Relaxed crystal structures

SrPd5 (P6/mmm), relaxed in r2SCAN:
{"group": "P6/mmm", "cell": {"a": 5.413, "c": 4.388}, "sites": [["Sr", "1a", 0, 0, 0], ["Pd", "2c", "1/3", "2/3", 0], ["Pd", "3g", 0.5, 0, 0.5]]}

SrPt5 (P6/mmm), relaxed in r2SCAN:
{"group": "P6/mmm", "cell": {"a": 5.453, "c": 4.354}, "sites": [["Sr", "1a", 0, 0, 0], ["Pt", "2c", "1/3", "2/3", 0], ["Pt", "3g", 0.5, 0, 0.5]]}

SrAu2 (P6/mmm), relaxed in r2SCAN:
{"group": "P6/mmm", "cell": {"a": 4.75, "c": 3.908}, "sites": [["Sr", "1a", 0, 0, 0], ["Au", "2d", "1/3", "2/3", 0.5]]}

Sr2RhGa3 (P6/mmm), relaxed in r2SCAN:
{"group": "P6/mmm", "cell": {"a": 8.655, "c": 4.627}, "sites": [["Sr", "1a", 0, 0, 0], ["Sr", "3f", 0.5, 0, 0], ["Rh", "2d", "1/3", "2/3", 0.5], ["Ga", "6m", 0.1709, 0.3418, 0.5]]}

SrIr3Ga2 (P6/mmm), relaxed in r2SCAN:
{"group": "P6/mmm", "cell": {"a": 5.629, "c": 3.875}, "sites": [["Sr", "1a", 0, 0, 0], ["Ga", "2c", "1/3", "2/3", 0], ["Ir", "3g", 0.5, 0, 0.5]]}

SrNi2Ga3 (P6/mmm), relaxed in r2SCAN:
{"group": "P6/mmm", "cell": {"a": 5.47, "c": 3.875}, "sites": [["Sr", "1a", 0, 0, 0], ["Ni", "2c", "1/3", "2/3", 0], ["Ga", "3g", 0.5, 0, 0.5]]}

SrPt3Be2 (P6/mmm), relaxed in r2SCAN:
{"group": "P6/mmm", "cell": {"a": 5.571, "c": 3.478}, "sites": [["Sr", "1a", 0, 0, 0], ["Be", "2c", "1/3", "2/3", 0], ["Pt", "3g", 0.5, 0, 0.5]]}

SrIr3Be2 (P6/mmm), relaxed in r2SCAN:
{"group": "P6/mmm", "cell": {"a": 5.651, "c": 3.212}, "sites": [["Sr", "1a", 0, 0, 0], ["Be", "2c", "1/3", "2/3", 0], ["Ir", "3g", 0.5, 0, 0.5]]}

SrIr2Ga3 (P6/mmm), relaxed in r2SCAN:
{"group": "P6/mmm", "cell": {"a": 5.653, "c": 3.975}, "sites": [["Sr", "1a", 0, 0, 0], ["Ir", "2c", "1/3", "2/3", 0], ["Ga", "3g", 0.5, 0, 0.5]]}

SrPd3Ga2 (P6/mmm), relaxed in r2SCAN:
{"group": "P6/mmm", "cell": {"a": 5.704, "c": 3.931}, "sites": [["Sr", "1a", 0, 0, 0], ["Ga", "2c", "1/3", "2/3", 0], ["Pd", "3g", 0.5, 0, 0.5]]}

SrNi3Ga2 (P6/mmm), relaxed in r2SCAN:
{"group": "P6/mmm", "cell": {"a": 5.368, "c": 3.756}, "sites": [["Sr", "1a", 0, 0, 0], ["Ga", "2c", "1/3", "2/3", 0], ["Ni", "3g", 0.5, 0, 0.5]]}

SrCo3Ga2 (P6/mmm), relaxed in r2SCAN:
{"group": "P6/mmm", "cell": {"a": 5.444, "c": 3.79}, "sites": [["Sr", "1a", 0, 0, 0], ["Ga", "2c", "1/3", "2/3", 0], ["Co", "3g", 0.5, 0, 0.5]]}

SrCo3Ga2 (P6/mmm), no spin, relaxed in r2SCAN:
{"group": "P6/mmm", "cell": {"a": 5.356, "c": 3.7}, "sites": [["Sr", "1a", 0, 0, 0], ["Ga", "2c", "1/3", "2/3", 0], ["Co", "3g", 0.5, 0, 0.5]]}
